Relaxed structures from a DFT study of a free-standing 0.42 nm diameter [111] nanowire of CoSi (P213); 10 atoms per repeat

They can include metastable forms, forms that only their symmetry keeps from distorting, and reference structures, such as a clean host or a free molecule. Many lattices were held, and may come from another functional.

A wire (5 Co and 5 Si atoms), relaxed in PBEsol:
10
Lattice="7.5921 0 0 0 15.1 0 0 -7.55 13.077" pbc="T F F"
Co 2.915 4.047 5.23
Si 1.047 5.068 5.605
Si 2.543 1.932 5.778
Si 4.939 4.629 5.805
Co 4.478 2.576 6.604
Co 0.96 3.151 6.632
Co 6.813 5.071 6.769
Si 6.532 3.001 7.445
Si 2.853 3.852 7.477
Co 4.909 4.423 8.041

A wire (5 Co and 5 Si atoms), relaxed in r2SCAN:
10
Lattice="7.5921 0 0 0 15.1 0 0 -7.55 13.077" pbc="T F F"
Co 2.916 4.053 5.237
Si 1.051 5.076 5.593
Si 2.551 1.941 5.788
Si 4.941 4.626 5.804
Co 4.513 2.564 6.592
Co 0.94 3.152 6.606
Co 6.814 5.098 6.757
Si 6.544 3.048 7.495
Si 2.84 3.777 7.48
Co 4.878 4.416 8.034

A wire (5 Co and 5 Si atoms, net moment 3 μB), relaxed in r2SCAN:
10
Lattice="7.5921 0 0 0 15.1 0 0 -7.55 13.077" pbc="T F F"
Co 2.849 4.056 5.163
Si 0.902 4.981 5.471
Si 4.695 5.035 5.794
Si 2.743 1.931 6.009
Co 4.733 2.833 6.457
Co 0.973 3.103 6.588
Co 6.665 4.807 6.664
Si 2.812 3.856 7.474
Si 6.686 2.796 7.596
Co 4.929 4.352 8.169
